Relaxed surfaces of ScIrAl (Cmcm)

Miller indices refer to the conventional cell with roughly a = 4.1 Å, b = 9.5 Å, c = 5.3 Å. A slab's termination, or an adsorbate's site, needn't be the most stable one. Unless it was free, the lattice is the bulk crystal's, which may come from another functional.

A (130) slab (10 Al, 10 Ir and 10 Sc atoms), relaxed in r2SCAN:
30
Lattice="5.3297 0 0 0 7.7215 0 0 0 26.1425" pbc="T T F"
Sc 1.332 1.474 7.809
Ir 1.332 4.225 7.834
Al 2.667 6.377 8.011
Al 5.328 6.377 8.011
Sc 3.997 3.54 8.485
Ir 3.997 0.72 8.693
Ir 1.332 7.507 9.922
Sc 1.332 4.683 10.27
Al 2.668 1.842 10.557
Al 5.327 1.842 10.557
Sc 3.997 6.703 10.9
Ir 3.997 3.894 11.212
Ir 1.332 2.869 12.506
Sc 1.332 0.125 12.693
Al 0 5.003 13.071
Al 2.665 5.003 13.071
Sc 3.997 2.16 13.449
Ir 3.997 7.138 13.637
Ir 1.332 6.113 14.93
Sc 1.332 3.304 15.243
Al 0.003 0.444 15.586
Al 2.662 0.444 15.586
Sc 3.997 5.324 15.872
Ir 3.997 2.5 16.22
Ir 1.332 1.565 17.449
Sc 1.332 6.467 17.658
Al 0.002 3.63 18.132
Al 2.663 3.63 18.132
Sc 3.997 0.812 18.333
Ir 3.997 5.782 18.308

A (021) slab (16 Al, 16 Ir and 16 Sc atoms), relaxed in r2SCAN:
48
Lattice="4.0467 0 0 0 14.3083 0 0 0 29.1214" pbc="T T F"
Al 0 0.179 7.607
Sc 2.023 2.302 8.215
Sc 0 9.238 8.33
Ir 2.023 13.776 8.896
Al 0 12.186 9.011
Al 2.023 5.195 9.051
Ir 0 6.652 9.226
Ir 0 3.588 9.496
Ir 2.023 10.673 9.498
Sc 0 0.754 10.398
Sc 2.023 7.896 10.462
Al 2.023 3.217 10.992
Al 0 10.34 11.016
Sc 0 5.534 11.649
Sc 2.023 12.661 11.592
Ir 0 2.739 12.468
Ir 2.023 9.877 12.483
Al 2.023 1.204 12.779
Al 0 8.35 12.826
Ir 0 13.966 13.016
Ir 2.023 6.825 13.123
Sc 2.023 4.007 13.94
Sc 0 11.16 13.909
Al 2.023 13.522 14.522
Al 0 6.367 14.599
Sc 0 1.573 15.182
Sc 2.023 8.728 15.213
Ir 0 13.063 15.998
Ir 2.023 5.922 16.106
Al 0 4.376 16.342
Al 2.023 11.538 16.295
Ir 0 10.012 16.638
Ir 2.023 2.841 16.653
Sc 2.023 0.046 17.472
Sc 0 7.228 17.53
Al 0 2.363 18.129
Al 2.023 9.548 18.105
Sc 2.023 4.826 18.723
Sc 0 11.992 18.66
Ir 2.023 1.992 19.626
Ir 0 9.216 19.624
Ir 2.023 13.237 19.896
Al 0 0.385 20.071
Al 2.023 7.703 20.11
Ir 0 6.112 20.226
Sc 2.023 10.65 20.792
Sc 0 3.279 20.907
Al 2.023 5.401 21.514

A (010) slab (12 Al, 12 Ir and 12 Sc atoms), relaxed in r2SCAN with the first 14 atoms held:
36
Lattice="6.6919 0 0 1.7977 6.446 0 0 0 29.2171" pbc="T T F"
Ir 6.53 2.417 12.222
Ir 4.082 5.64 12.222
Al 0 0 13.026
Al 2.122 1.611 13.026
Al 4.245 3.223 13.026
Al 6.367 4.834 13.026
Ir 4.407 0.806 13.829
Ir 1.96 4.029 13.829
Sc 6.53 2.417 15.075
Sc 4.082 5.64 15.075
Sc 3.184 2.417 15.749
Sc 7.428 5.64 15.749
Ir 1.061 0.806 16.995
Ir 5.306 4.029 16.995
Ir 5.306 4.028 7.91
Al 3.347 0.028 8.239
Al 5.466 1.583 8.236
Al 0.927 3.218 8.236
Al 2.994 4.841 8.239
Ir 3.154 2.396 8.972
Ir 7.457 5.663 8.972
Sc 1.061 0.806 10.262
Sc 5.306 4.029 10.362
Sc 4.41 0.808 10.962
Sc 1.957 4.027 10.962
Al 5.452 1.598 17.724
Al 0.916 3.235 17.724
Al 3.032 4.842 17.869
Al 5.133 6.438 17.869
Ir 3.185 2.417 18.721
Ir 7.428 5.639 18.721
Sc 1.035 0.84 19.736
Sc 5.334 3.992 19.733
Sc 4.579 0.936 20.454
Sc 1.788 3.898 20.454
Ir 6.53 2.416 21.359

A (011) slab (10 Al, 10 Ir and 10 Sc atoms), relaxed in r2SCAN:
30
Lattice="4.0467 0 0 0 10.932 0 0 0 25.7502" pbc="T T F"
Ir 0 4.214 7.871
Al 2.023 2.808 8.106
Al 0 8.483 8.232
Sc 2.023 10.733 8.161
Sc 2.023 5.837 8.489
Ir 0 1.427 9.007
Ir 2.023 8.375 9.695
Sc 0 3.986 10.395
Al 2.023 1.543 10.543
Al 0 7.031 10.516
Sc 0 10.071 10.741
Ir 2.023 5.727 11.327
Ir 0 1.639 12.119
Sc 2.023 8.168 12.714
Al 2.023 0.269 12.875
Al 0 5.735 12.875
Sc 2.023 3.303 13.036
Ir 0 9.831 13.632
Ir 2.023 5.743 14.423
Sc 0 1.399 15.009
Al 0 4.439 15.234
Al 2.023 9.927 15.207
Sc 0 7.485 15.355
Ir 2.023 3.095 16.055
Ir 0 10.043 16.743
Sc 2.023 5.633 17.261
Al 0 2.987 17.518
Sc 2.023 0.737 17.59
Al 2.023 8.663 17.645
Ir 0 7.256 17.879
